Relaxed structures: Mo2CrPdN

In Mo2CrPdN, a fraction x of the Mo atoms was replaced by W. Every composition used one cell of 10 atoms with 4 of these sites, and the atoms and the lattice relaxed.

Mo2CrPdN (P4/mmm), spin-polarized, relaxed in r2SCAN (VASP) (doubtful):
{"group": "P4/mmm", "cell": {"a": 4.078, "c": 3.979}, "sites": [["Cr", "1a", 0, 0, 0], ["Mo", "2e", 0, 0.5, 0.5], ["N", "1b", 0, 0, 0.5], ["Pd", "1c", 0.5, 0.5, 0]]}

Mo3WCr2Pd2N2 (Fmmm), spin-polarized, relaxed in PBEsol (VASP):
{"group": "Fmmm", "cell": {"a": 7.66, "b": 8.107, "c": 8.109}, "sites": [["Cr", "8e", 0.25, 0.25, 0], ["Mo", "4b", 0, 0, 0.5], ["Mo", "8c", 0, 0.25, 0.25], ["N", "8h", 0, 0.2496, 0.5], ["Pd", "8d", 0.25, 0, 0.25], ["W", "4a", 0, 0, 0]]}

MoWCrPdN (Pmmm), relaxed in r2SCAN (VASP):
{"group": "Pmmm", "cell": {"a": 3.869, "b": 4.069, "c": 4.083}, "sites": [["Cr", "1a", 0, 0, 0], ["Mo", "1d", 0.5, 0, 0.5], ["N", "1b", 0.5, 0, 0], ["Pd", "1g", 0, 0.5, 0.5], ["W", "1f", 0.5, 0.5, 0]]}

MoWCrPdN (Pmmm), relaxed in PBEsol (VASP):
{"group": "Pmmm", "cell": {"a": 3.834, "b": 4.054, "c": 4.057}, "sites": [["Cr", "1a", 0, 0, 0], ["Mo", "1d", 0.5, 0, 0.5], ["N", "1b", 0.5, 0, 0], ["Pd", "1g", 0, 0.5, 0.5], ["W", "1f", 0.5, 0.5, 0]]}

MoW3Cr2Pd2N2 (Fmmm), relaxed in PBEsol (VASP):
{"group": "Fmmm", "cell": {"a": 7.677, "b": 8.112, "c": 8.117}, "sites": [["Cr", "8d", 0.25, 0, 0.25], ["Mo", "4a", 0, 0, 0], ["N", "8i", 0, 0, 0.2495], ["Pd", "8e", 0.25, 0.25, 0], ["W", "4b", 0, 0, 0.5], ["W", "8c", 0, 0.25, 0.25]]}

W2CrPdN (P4/mmm), relaxed in r2SCAN (VASP):
{"group": "P4/mmm", "cell": {"a": 4.074, "c": 3.883}, "sites": [["Cr", "1a", 0, 0, 0], ["N", "1b", 0, 0, 0.5], ["Pd", "1c", 0.5, 0.5, 0], ["W", "2e", 0, 0.5, 0.5]]}

W2CrPdN (P4/mmm), relaxed in PBEsol (VASP):
{"group": "P4/mmm", "cell": {"a": 4.059, "c": 3.843}, "sites": [["Cr", "1a", 0, 0, 0], ["N", "1b", 0, 0, 0.5], ["Pd", "1c", 0.5, 0.5, 0], ["W", "2e", 0, 0.5, 0.5]]}
